Relaxed surfaces of MoTi15Pb8O40 (Cm)

Miller indices refer to the conventional cell with roughly a = 10.1 Å, b = 15.0 Å, c = 11.6 Å, beta = 90.0°. A slab's termination, or an adsorbate's site, needn't be the most stable one. Unless it was free, the lattice is the bulk crystal's, which may come from another functional.

A (100) slab (3 Mo, 120 O, 24 Pb and 45 Ti atoms), relaxed in r2SCAN with the first 88 atoms held:
192
Lattice="11.5939 0 0 0 15.0644 0 0 0 30.9761" pbc="T T F"
Pb 8.764 0 12.346
Pb 8.678 3.752 12.351
Pb 8.707 7.532 12.369
Pb 8.678 11.312 12.351
O 1.321 0 12.68
O 1.314 3.713 12.71
O 4.442 3.737 12.685
O 1.323 7.532 12.739
O 4.481 7.532 12.733
O 4.442 11.328 12.685
O 1.314 11.352 12.71
O 4.681 0 12.755
O 7.11 5.589 13.233
O 10.281 5.656 13.239
O 10.281 9.408 13.239
O 7.11 9.475 13.233
O 10.273 1.84 13.275
O 7.126 1.878 13.273
O 7.126 13.186 13.273
O 10.273 13.225 13.275
Pb 2.794 1.947 13.634
Pb 2.904 5.656 13.609
Pb 2.904 9.408 13.609
Pb 2.794 13.117 13.634
Ti 6.886 5.628 14.92
Ti 10.495 5.649 14.929
Ti 6.886 9.436 14.92
Ti 10.495 9.416 14.929
Ti 6.897 1.876 14.964
Ti 10.494 1.874 14.964
Ti 6.897 13.189 14.964
Ti 10.494 13.19 14.964
O 2.877 3.73 15.328
O 2.877 11.334 15.328
O 2.894 0 15.383
O 0.869 1.878 15.442
O 0.869 5.639 15.418
O 4.906 5.619 15.36
O 2.935 7.532 15.368
O 6.755 7.532 15.414
O 0.869 9.425 15.418
O 4.906 9.446 15.36
O 0.869 13.187 15.442
O 6.655 0 15.539
O 4.933 1.875 15.451
O 10.737 3.759 15.506
O 10.73 7.532 15.505
O 10.737 11.306 15.506
O 4.933 13.189 15.451
O 10.734 0 15.565
O 8.7 1.87 15.627
O 6.671 3.75 15.551
O 8.702 5.618 15.589
O 8.702 9.447 15.589
O 6.671 11.314 15.551
O 8.7 13.195 15.627
Ti 1.101 0 16.043
Ti 4.693 0 16.031
Ti 1.085 3.782 16.009
Ti 4.697 3.755 15.997
Ti 1.125 7.532 15.983
Ti 1.085 11.282 16.009
Ti 4.697 11.31 15.997
Mo 4.811 7.532 16.063
Pb 8.678 3.78 17.347
Pb 8.765 7.532 17.342
Pb 8.678 11.284 17.347
Pb 8.707 0 17.365
O 1.323 0 17.735
O 4.481 0 17.729
O 1.315 3.819 17.706
O 4.442 3.795 17.681
O 1.321 7.532 17.676
O 1.315 11.245 17.706
O 4.442 11.269 17.681
O 4.682 7.532 17.751
O 7.11 1.943 18.229
O 10.281 1.876 18.235
O 7.11 13.122 18.229
O 10.281 13.189 18.235
O 7.127 5.654 18.269
O 10.274 5.693 18.271
O 7.127 9.41 18.269
O 10.274 9.372 18.271
Pb 2.905 1.876 18.605
Pb 2.795 5.585 18.63
Pb 2.795 9.479 18.63
Pb 2.905 13.188 18.605
Pb 8.825 0 7.464
Pb 8.702 3.808 7.457
Pb 8.765 7.532 7.495
Pb 8.702 11.256 7.457
O 10.176 1.79 8.221
O 7.309 2.053 8.202
O 7.29 5.564 8.25
O 7.29 9.501 8.25
O 7.309 13.012 8.202
O 10.176 13.275 8.221
O 10.146 5.758 8.274
O 10.146 9.306 8.274
Ti 6.953 1.942 9.924
Ti 6.953 13.122 9.924
Ti 10.519 1.871 9.956
Ti 6.914 5.647 9.981
Ti 10.49 5.663 10.012
Ti 6.914 9.418 9.981
Ti 10.49 9.401 10.012
Ti 10.519 13.193 9.956
O 6.682 0 10.304
O 2.889 3.768 10.401
O 10.692 3.757 10.39
O 6.71 7.532 10.388
O 2.889 11.297 10.401
O 10.692 11.308 10.39
O 2.987 0 10.494
O 10.702 0 10.495
O 0.792 1.881 10.45
O 5.04 1.867 10.456
O 6.699 3.76 10.475
O 5.042 5.65 10.513
O 0.759 5.65 10.531
O 2.902 7.532 10.456
O 10.672 7.532 10.532
O 0.759 9.414 10.531
O 5.042 9.415 10.513
O 6.699 11.305 10.475
O 0.792 13.184 10.45
O 5.04 13.197 10.456
O 8.704 1.868 10.622
O 8.704 13.197 10.622
O 8.691 5.64 10.678
O 8.691 9.424 10.678
Ti 1.17 0 10.985
Ti 1.157 3.76 10.991
Ti 4.623 3.781 10.989
Ti 1.157 7.532 11.036
Ti 4.639 7.532 11.018
Ti 1.157 11.305 10.991
Ti 4.623 11.284 10.989
Mo 4.76 0 11.05
Ti 6.938 1.913 19.936
Ti 10.424 1.876 19.945
Ti 6.938 13.152 19.936
Ti 10.424 13.188 19.945
Ti 6.959 5.661 19.973
Ti 10.424 5.662 19.978
Ti 6.959 9.403 19.973
Ti 10.424 9.403 19.978
O 2.901 0 20.284
O 2.884 3.777 20.277
O 2.894 7.532 20.278
O 2.884 11.288 20.277
O 6.478 0 20.406
O 10.836 0 20.439
O 0.909 1.895 20.523
O 4.888 1.907 20.546
O 8.677 1.854 20.51
O 6.549 3.781 20.466
O 10.821 3.77 20.457
O 0.921 5.651 20.471
O 4.875 5.665 20.475
O 6.55 7.532 20.487
O 10.833 7.532 20.506
O 0.921 9.414 20.471
O 4.875 9.4 20.475
O 6.549 11.283 20.466
O 10.821 11.295 20.457
O 0.909 13.17 20.523
O 4.888 13.158 20.546
O 8.677 13.21 20.51
O 8.693 5.656 20.564
O 8.693 9.408 20.564
Ti 1.112 0 20.964
Ti 1.083 3.766 20.962
Ti 4.682 3.808 20.969
Ti 1.113 7.532 20.968
Ti 4.675 7.532 20.965
Ti 1.083 11.298 20.962
Ti 4.682 11.256 20.969
Mo 4.686 0 21.217
O 1.473 0 22.696
O 1.448 3.823 22.708
O 4.3 3.943 22.704
O 1.48 7.532 22.701
O 4.298 7.532 22.712
O 4.3 11.121 22.704
O 1.448 11.242 22.708
O 4.813 0 22.927
Pb 2.83 2.017 23.345
Pb 2.83 13.047 23.345
Pb 2.911 5.682 23.517
Pb 2.911 9.382 23.517

A (100) slab (3 Mo, 120 O, 24 Pb and 45 Ti atoms), relaxed in r2SCAN with the first 88 atoms held:
192
Lattice="11.5939 0 0 0 15.0644 0 0 0 30.9761" pbc="T T F"
Pb 8.764 0 12.346
Pb 8.678 3.752 12.351
Pb 8.707 7.532 12.369
Pb 8.678 11.312 12.351
O 1.321 0 12.68
O 1.314 3.713 12.71
O 4.442 3.737 12.685
O 1.323 7.532 12.739
O 4.481 7.532 12.733
O 4.442 11.328 12.685
O 1.314 11.352 12.71
O 4.681 0 12.755
O 7.11 5.589 13.233
O 10.281 5.656 13.239
O 10.281 9.408 13.239
O 7.11 9.475 13.233
O 10.273 1.84 13.275
O 7.126 1.878 13.273
O 7.126 13.186 13.273
O 10.273 13.225 13.275
Pb 2.794 1.947 13.634
Pb 2.904 5.656 13.609
Pb 2.904 9.408 13.609
Pb 2.794 13.117 13.634
Ti 6.886 5.628 14.92
Ti 10.495 5.649 14.929
Ti 6.886 9.436 14.92
Ti 10.495 9.416 14.929
Ti 6.897 1.876 14.964
Ti 10.494 1.874 14.964
Ti 6.897 13.189 14.964
Ti 10.494 13.19 14.964
O 2.877 3.73 15.328
O 2.877 11.334 15.328
O 2.894 0 15.383
O 0.869 1.878 15.442
O 0.869 5.639 15.418
O 4.906 5.619 15.36
O 2.935 7.532 15.368
O 6.755 7.532 15.414
O 0.869 9.425 15.418
O 4.906 9.446 15.36
O 0.869 13.187 15.442
O 6.655 0 15.539
O 4.933 1.875 15.451
O 10.737 3.759 15.506
O 10.73 7.532 15.505
O 10.737 11.306 15.506
O 4.933 13.189 15.451
O 10.734 0 15.565
O 8.7 1.87 15.627
O 6.671 3.75 15.551
O 8.702 5.618 15.589
O 8.702 9.447 15.589
O 6.671 11.314 15.551
O 8.7 13.195 15.627
Ti 1.101 0 16.043
Ti 4.693 0 16.031
Ti 1.085 3.782 16.009
Ti 4.697 3.755 15.997
Ti 1.125 7.532 15.983
Ti 1.085 11.282 16.009
Ti 4.697 11.31 15.997
Mo 4.811 7.532 16.063
Pb 8.678 3.78 17.347
Pb 8.765 7.532 17.342
Pb 8.678 11.284 17.347
Pb 8.707 0 17.365
O 1.323 0 17.735
O 4.481 0 17.729
O 1.315 3.819 17.706
O 4.442 3.795 17.681
O 1.321 7.532 17.676
O 1.315 11.245 17.706
O 4.442 11.269 17.681
O 4.682 7.532 17.751
O 7.11 1.943 18.229
O 10.281 1.876 18.235
O 7.11 13.122 18.229
O 10.281 13.189 18.235
O 7.127 5.654 18.269
O 10.274 5.693 18.271
O 7.127 9.41 18.269
O 10.274 9.372 18.271
Pb 2.905 1.876 18.605
Pb 2.795 5.585 18.63
Pb 2.795 9.479 18.63
Pb 2.905 13.188 18.605
Pb 8.75 3.765 7.404
Pb 8.75 11.299 7.404
Pb 8.731 7.532 7.492
Pb 8.77 0 7.597
O 10.176 1.994 8.213
O 7.296 2.106 8.193
O 7.296 12.958 8.193
O 10.176 13.07 8.213
O 7.302 5.665 8.261
O 10.142 5.722 8.285
O 10.142 9.343 8.285
O 7.302 9.4 8.261
Ti 10.518 1.904 9.949
Ti 6.953 1.953 9.916
Ti 6.953 13.111 9.916
Ti 10.518 13.16 9.949
Ti 6.919 5.662 9.987
Ti 10.489 5.662 10.019
Ti 6.919 9.402 9.987
Ti 10.489 9.403 10.019
O 6.665 0 10.288
O 10.711 0 10.411
O 2.892 3.764 10.401
O 6.714 7.532 10.449
O 2.892 11.3 10.401
O 2.985 0 10.494
O 0.79 1.885 10.453
O 5.042 1.866 10.464
O 6.697 3.766 10.464
O 10.691 3.763 10.452
O 0.764 5.651 10.526
O 5.039 5.653 10.507
O 2.901 7.532 10.457
O 10.671 7.532 10.522
O 0.764 9.413 10.526
O 5.039 9.411 10.507
O 6.697 11.299 10.464
O 10.691 11.301 10.452
O 0.79 13.179 10.453
O 5.042 13.199 10.464
O 8.702 1.869 10.618
O 8.702 13.195 10.618
O 8.692 5.641 10.691
O 8.692 9.423 10.691
Ti 1.162 0 10.981
Mo 4.756 0 11.048
Ti 1.158 3.764 10.994
Ti 4.624 3.786 10.987
Ti 1.159 7.532 11.033
Ti 4.639 7.532 11.019
Ti 1.158 11.301 10.994
Ti 4.624 11.279 10.987
Ti 6.938 1.912 19.937
Ti 10.424 1.877 19.946
Ti 6.938 13.152 19.937
Ti 10.424 13.188 19.946
Ti 6.96 5.661 19.974
Ti 10.425 5.661 19.978
Ti 6.96 9.403 19.974
Ti 10.425 9.403 19.978
O 2.9 0 20.282
O 2.885 3.778 20.273
O 2.895 7.532 20.273
O 2.885 11.287 20.273
O 6.476 0 20.407
O 10.837 0 20.437
O 0.909 1.895 20.521
O 4.888 1.907 20.543
O 8.677 1.854 20.51
O 6.55 3.781 20.466
O 10.821 3.77 20.458
O 0.922 5.651 20.466
O 4.875 5.665 20.469
O 6.551 7.532 20.487
O 10.833 7.532 20.506
O 0.922 9.413 20.466
O 4.875 9.399 20.469
O 6.55 11.283 20.466
O 10.821 11.294 20.458
O 0.909 13.169 20.521
O 4.888 13.158 20.543
O 8.677 13.21 20.51
O 8.694 5.656 20.563
O 8.694 9.408 20.563
Ti 1.112 0 20.963
Ti 1.085 3.767 20.962
Ti 4.682 3.809 20.968
Ti 1.114 7.532 20.966
Ti 4.674 7.532 20.963
Ti 1.085 11.297 20.962
Ti 4.682 11.255 20.968
Mo 4.685 0 21.221
O 1.467 0 22.695
O 1.451 3.829 22.706
O 4.305 3.952 22.702
O 1.48 7.532 22.698
O 4.297 7.532 22.708
O 4.305 11.112 22.702
O 1.451 11.235 22.706
O 4.831 0 22.93
Pb 2.838 2.009 23.335
Pb 2.838 13.056 23.335
Pb 2.91 5.677 23.52
Pb 2.91 9.387 23.52

A (010) slab (2 Mo, 80 O, 16 Pb and 30 Ti atoms), relaxed in r2SCAN with the first 80 atoms held:
128
Lattice="9.9919 0 0 0.0009 11.5939 0 0 0 33.5452" pbc="T T F"
Ti 3.005 1.125 13.006
Ti 8.061 1.101 13.006
O 4.697 1.321 13.006
O 9.753 1.323 13.006
O 2.39 2.935 13.006
O 7.401 2.894 13.006
O 9.747 4.481 13.006
O 4.773 4.681 13.006
Ti 8.049 4.693 13.006
Mo 3.085 4.811 13.006
O 7.557 6.655 13.006
O 2.436 6.755 13.006
Pb 9.384 8.707 13.006
Pb 4.364 8.764 13.006
O 2.528 10.73 13.006
O 7.584 10.733 13.006
O 5.293 10.273 14.846
O 2.44 0.869 14.9
O 7.459 0.869 14.884
Pb 0.631 2.904 14.883
O 2.383 4.906 14.92
O 7.469 4.933 14.882
Ti 1.942 6.886 14.91
Ti 6.982 6.897 14.882
O 0.256 7.11 14.949
O 5.291 7.126 14.885
O 2.611 8.702 14.921
O 7.645 8.7 14.876
O 0.262 10.281 14.882
Ti 1.951 10.495 14.89
Ti 6.983 10.494 14.881
Pb 5.652 2.794 14.954
O 4.728 1.314 16.719
O 7.345 2.877 16.736
O 4.703 4.442 16.743
Ti 3.031 1.084 16.757
Ti 8.027 1.084 16.789
O 9.724 1.314 16.826
O 2.349 2.877 16.809
O 9.699 4.442 16.802
Ti 3.019 4.697 16.784
Ti 8.015 4.697 16.761
O 2.574 6.671 16.788
O 7.57 6.671 16.757
Pb 4.37 8.678 16.758
Pb 9.366 8.678 16.787
O 2.529 10.737 16.78
O 7.524 10.737 16.765
O 7.436 0.869 18.646
Pb 0.656 2.794 18.591
O 7.379 4.906 18.625
Ti 6.938 6.886 18.635
O 5.252 7.11 18.596
O 7.607 8.702 18.624
O 2.463 0.869 18.661
Pb 5.626 2.904 18.663
O 2.473 4.933 18.663
Ti 1.986 6.897 18.663
O 0.295 7.126 18.661
O 2.649 8.7 18.669
O 0.297 10.273 18.699
O 5.258 10.281 18.663
Ti 1.987 10.494 18.664
Ti 6.947 10.495 18.655
Ti 3.065 1.101 20.539
Ti 8.001 1.125 20.539
O 4.757 1.323 20.539
O 9.693 1.321 20.539
O 2.405 2.894 20.539
O 7.386 2.935 20.539
O 4.751 4.481 20.539
Ti 3.053 4.693 20.539
O 9.769 4.681 20.539
Mo 8.081 4.811 20.539
O 2.561 6.655 20.539
O 7.432 6.755 20.539
Pb 4.388 8.707 20.539
Pb 9.36 8.764 20.539
O 2.588 10.733 20.539
O 7.524 10.73 20.539
O 7.977 8.706 7.212
O 7.933 0.514 7.53
O 7.784 5.306 7.501
Ti 7.273 7.078 7.758
Ti 7.362 10.357 7.792
O 5.564 7.269 7.938
O 5.648 10.233 7.996
Pb 4.361 8.763 9.076
Ti 8.229 1.118 9.242
Ti 8.121 4.721 9.208
O 7.485 2.898 9.31
O 9.821 4.553 9.492
O 7.805 6.737 9.521
O 9.902 1.417 9.572
O 7.927 10.674 9.553
Pb 0.872 3.068 10.695
O 5.237 7.224 11
O 5.28 10.178 10.992
Pb 5.94 2.842 11.067
O 7.349 0.908 11.165
O 7.32 4.895 11.172
Ti 6.923 6.935 11.17
Ti 6.972 10.454 11.163
O 7.587 8.692 11.404
O 2.591 8.692 22.141
O 2.353 0.908 22.38
O 2.324 4.895 22.373
Ti 1.927 6.935 22.375
Ti 1.976 10.454 22.382
Pb 0.945 2.842 22.478
O 0.241 7.224 22.546
O 0.284 10.178 22.554
Pb 5.868 3.068 22.85
O 4.906 1.417 23.974
O 2.809 6.737 24.024
O 2.931 10.674 23.992
O 4.825 4.553 24.054
O 2.489 2.898 24.235
Ti 3.233 1.118 24.304
Ti 3.125 4.721 24.337
Pb 9.357 8.763 24.47
O 0.652 10.233 25.55
O 0.568 7.269 25.607
Ti 2.277 7.078 25.788
Ti 2.366 10.357 25.753
O 2.937 0.514 26.016
O 2.788 5.306 26.044
O 2.981 8.706 26.333

A (100) slab (3 Mo, 120 O, 24 Pb and 45 Ti atoms), relaxed in r2SCAN with the first 88 atoms held:
192
Lattice="11.5939 0 0 0 15.0644 0 0 0 30.9505" pbc="T T F"
Pb 8.765 7.532 12.346
Pb 8.707 0 12.369
Pb 8.678 3.78 12.351
Pb 8.678 11.284 12.351
O 1.323 0 12.739
O 4.481 0 12.733
O 1.315 3.819 12.71
O 4.442 3.795 12.685
O 1.321 7.532 12.68
O 1.315 11.245 12.71
O 4.442 11.269 12.685
O 4.682 7.532 12.755
O 7.11 1.943 13.233
O 10.281 1.876 13.239
O 7.11 13.122 13.233
O 10.281 13.189 13.239
O 7.127 5.654 13.273
O 10.274 5.693 13.275
O 7.127 9.41 13.273
O 10.274 9.372 13.275
Pb 2.905 1.876 13.609
Pb 2.795 5.585 13.634
Pb 2.795 9.479 13.634
Pb 2.905 13.188 13.609
Ti 6.887 1.904 14.92
Ti 10.495 1.883 14.929
Ti 6.887 13.161 14.92
Ti 10.495 13.181 14.929
Ti 6.898 5.656 14.964
Ti 10.495 5.658 14.964
Ti 6.898 9.408 14.964
Ti 10.495 9.406 14.964
O 2.877 3.802 15.328
O 2.877 11.262 15.328
O 2.936 0 15.368
O 6.755 0 15.414
O 0.87 1.893 15.418
O 4.907 1.913 15.36
O 0.869 5.655 15.442
O 2.895 7.532 15.383
O 0.869 9.41 15.442
O 0.87 13.171 15.418
O 4.907 13.151 15.36
O 10.73 0 15.505
O 10.738 3.774 15.506
O 4.934 5.657 15.451
O 6.656 7.532 15.539
O 4.934 9.407 15.451
O 10.738 11.291 15.506
O 8.703 1.915 15.589
O 6.671 3.782 15.551
O 8.7 5.663 15.627
O 10.734 7.532 15.565
O 8.7 9.402 15.627
O 6.671 11.282 15.551
O 8.703 13.15 15.589
Ti 1.125 0 15.983
Ti 1.085 3.75 16.009
Ti 4.697 3.778 15.997
Ti 1.101 7.532 16.043
Ti 4.693 7.532 16.031
Ti 1.085 11.314 16.009
Ti 4.697 11.287 15.997
Mo 4.812 0 16.063
Pb 8.765 0 17.342
Pb 8.679 3.752 17.347
Pb 8.679 11.312 17.347
Pb 8.707 7.532 17.365
O 1.322 0 17.676
O 1.315 3.713 17.706
O 4.443 3.737 17.681
O 1.324 7.532 17.735
O 4.481 7.532 17.729
O 4.443 11.328 17.681
O 1.315 11.352 17.706
O 4.682 0 17.751
O 7.111 5.589 18.229
O 10.281 5.656 18.235
O 10.281 9.408 18.235
O 7.111 9.475 18.229
O 10.274 1.84 18.271
O 7.127 1.878 18.269
O 7.127 13.186 18.269
O 10.274 13.225 18.271
Pb 2.795 1.947 18.63
Pb 2.905 5.656 18.605
Pb 2.905 9.408 18.605
Pb 2.795 13.117 18.63
Pb 8.775 3.894 7.303
Pb 8.775 11.171 7.303
Pb 8.65 0 7.443
O 7.192 5.177 8.236
O 10.265 5.247 8.232
O 10.265 9.817 8.232
O 7.192 9.887 8.236
O 7.231 1.748 8.268
O 10.135 1.853 8.262
O 10.135 13.211 8.262
O 7.231 13.317 8.268
Pb 2.877 1.954 8.936
Pb 2.877 13.111 8.936
Ti 6.932 5.577 9.895
Ti 10.49 5.624 9.91
Ti 10.49 9.44 9.91
Ti 6.932 9.487 9.895
Ti 6.909 1.857 9.981
Ti 10.464 1.879 9.976
Ti 6.909 13.207 9.981
Ti 10.464 13.185 9.976
O 2.885 0 10.247
O 6.704 7.532 10.21
O 0.906 1.859 10.319
O 4.869 1.862 10.301
O 2.881 3.665 10.309
O 10.742 7.532 10.259
O 2.881 11.4 10.309
O 0.906 13.206 10.319
O 4.869 13.202 10.301
O 4.982 5.618 10.434
O 4.982 9.446 10.434
O 0.81 5.62 10.473
O 2.968 7.532 10.493
O 0.81 9.445 10.473
O 6.673 0 10.617
O 10.709 0 10.583
O 8.693 1.867 10.635
O 6.671 3.707 10.582
O 10.733 3.719 10.565
O 8.707 5.616 10.592
O 8.707 9.448 10.592
O 10.733 11.346 10.565
O 6.671 11.357 10.582
O 8.693 13.198 10.635
Ti 4.747 0 11.047
Ti 1.075 3.833 11.02
Ti 4.709 3.82 11.009
Ti 1.204 7.532 10.965
Ti 1.075 11.231 11.02
Ti 4.709 11.244 11.009
Ti 1.037 0 11.057
Mo 4.803 7.532 11.055
Ti 6.976 5.61 19.946
Ti 10.464 5.673 19.946
Ti 10.464 9.392 19.946
Ti 6.976 9.454 19.946
Ti 6.893 1.909 19.958
Ti 10.498 1.914 19.961
Ti 6.893 13.156 19.958
Ti 10.498 13.151 19.961
O 2.894 0 20.287
O 0.88 1.827 20.32
O 2.897 3.71 20.275
O 2.897 11.354 20.275
O 0.88 13.237 20.32
O 4.925 1.827 20.352
O 2.982 7.532 20.38
O 6.567 7.532 20.383
O 10.787 7.532 20.39
O 4.925 13.238 20.352
O 6.584 3.721 20.462
O 10.786 3.717 20.455
O 0.881 5.592 20.514
O 8.694 5.615 20.509
O 8.694 9.449 20.509
O 0.881 9.472 20.514
O 6.584 11.344 20.462
O 10.786 11.348 20.455
O 8.692 1.74 20.646
O 4.929 5.626 20.592
O 4.929 9.439 20.592
O 8.692 13.324 20.646
O 6.662 0 20.704
O 10.725 0 20.728
Ti 1.131 0 20.997
Ti 4.653 0 21.006
Ti 1.099 3.742 20.993
Ti 4.668 3.687 21.003
Ti 1.099 11.322 20.993
Ti 4.668 11.377 21.003
Ti 1.079 7.532 21.083
Mo 4.74 7.532 21.115
Pb 8.691 0 22.078
O 1.357 3.354 22.65
O 1.357 11.711 22.65
O 1.473 0 22.688
O 4.301 0 22.691
O 4.407 3.332 22.656
O 1.1 7.532 22.702
O 4.407 11.732 22.656
O 4.717 7.532 22.779
Pb 2.856 2.005 23.647
Pb 2.856 13.06 23.647

A (110) slab (2 Mo, 80 O, 16 Pb and 30 Ti atoms), relaxed in r2SCAN with the first 63 atoms held:
128
Lattice="9.0385 0 0 0.0005 11.5939 0 0 0 31.987" pbc="T T F"
Pb 0.043 8.677 11.81
O 0.273 1.314 12.088
O 0.24 4.442 12.08
O 4.845 2.894 12.263
O 4.931 6.655 12.393
O 4.946 10.733 12.415
Ti 5.21 1.1 12.813
Ti 5.203 4.692 12.803
Ti 3.05 6.897 12.95
Ti 3.052 10.494 12.95
O 3.312 0.868 13.35
O 3.32 4.933 13.356
O 3.422 8.699 13.499
O 8.037 7.109 13.561
O 7.985 10.28 13.603
Pb 8.189 2.904 13.911
Pb 5.941 8.706 13.915
O 6.145 1.323 14.223
O 6.142 4.48 14.218
O 1.706 2.877 14.278
O 1.781 10.737 14.443
O 1.813 6.67 14.476
Ti 2.039 1.084 14.875
Ti 2.056 4.697 14.85
Ti 8.937 6.886 14.988
Ti 8.925 10.495 15.007
O 0.15 4.906 15.35
O 0.165 0.869 15.409
O 0.277 8.702 15.539
O 4.799 7.11 15.709
O 4.859 10.28 15.677
Pb 5.062 2.904 15.985
Pb 2.781 8.678 15.99
O 2.946 1.314 16.31
O 2.952 4.442 16.276
O 7.598 2.935 16.414
O 7.624 6.755 16.452
O 7.674 10.73 16.528
Ti 7.938 1.125 16.926
Mo 7.982 4.811 16.993
Ti 5.764 6.886 17.093
Ti 5.786 10.495 17.089
O 6.048 0.869 17.502
O 5.999 4.906 17.465
O 6.125 8.702 17.656
O 1.728 7.126 17.793
O 1.697 10.273 17.816
Pb 1.985 2.794 18.056
Pb 8.689 8.764 18.059
O 8.873 1.321 18.337
O 8.915 4.681 18.4
O 4.407 2.877 18.482
O 4.53 10.737 18.615
O 4.548 6.671 18.657
Ti 4.827 1.084 19.021
Ti 4.798 4.697 19.026
Ti 2.661 6.897 19.203
Ti 2.66 10.494 19.205
O 2.926 0.869 19.601
O 2.93 4.933 19.61
O 3.022 8.7 19.759
O 7.67 10.273 19.85
O 7.637 7.127 19.87
Pb 6.335 8.805 7.514
O 8.012 7.268 7.554
O 8.06 10.286 7.589
O 2.124 2.925 7.849
O 1.935 11.006 8.052
O 1.944 6.453 8.427
Ti 2.121 1.143 8.647
Mo 2.082 4.508 8.773
Ti 0.095 6.911 8.797
Ti 0.228 10.507 8.779
O 0.159 4.889 9.03
O 0.399 0.925 9.274
O 0.625 8.708 9.329
O 5.369 7.211 9.415
O 5.454 10.149 9.368
Pb 3.034 8.397 9.597
O 3.514 4.52 9.803
O 3.321 1.317 9.894
Pb 5.255 2.787 9.866
O 7.782 2.865 10.298
O 8.073 6.666 10.419
O 8.077 10.723 10.416
Ti 8.254 4.619 10.697
Ti 8.262 1.108 10.754
Ti 6.191 6.918 10.879
Ti 6.197 10.448 10.87
O 6.348 0.845 11.225
O 6.381 4.937 11.242
O 2.208 7.14 11.466
O 6.554 8.685 11.501
O 2.193 10.193 11.508
Pb 2.117 2.893 11.789
Pb 5.705 8.702 20.078
Pb 7.753 2.692 20.197
O 5.759 1.326 20.435
O 1.295 2.892 20.51
O 5.628 4.409 20.515
O 1.486 6.628 20.741
O 1.523 10.759 20.794
Ti 1.652 1.142 21.148
Ti 1.649 4.66 21.109
Ti 8.651 6.949 21.244
Ti 8.664 10.438 21.238
O 8.787 0.863 21.571
O 8.821 4.931 21.595
O 0.072 8.69 21.681
O 4.617 7.17 21.984
O 4.575 10.207 22.095
Pb 2.789 8.703 22.167
Pb 4.734 3.277 22.427
O 2.498 4.418 22.582
O 2.361 1.464 22.669
O 7.179 2.858 22.652
O 7.448 10.616 22.702
O 7.476 6.723 22.755
Ti 7.661 4.667 23.146
Ti 7.562 1.037 23.226
Ti 5.731 6.947 23.31
Ti 5.752 10.331 23.392
O 5.814 5.093 23.727
O 5.928 0.48 24.007
O 5.639 8.61 24.172
O 8.772 1.295 24.409
O 8.795 4.372 24.38
Pb 1.432 2.782 24.475
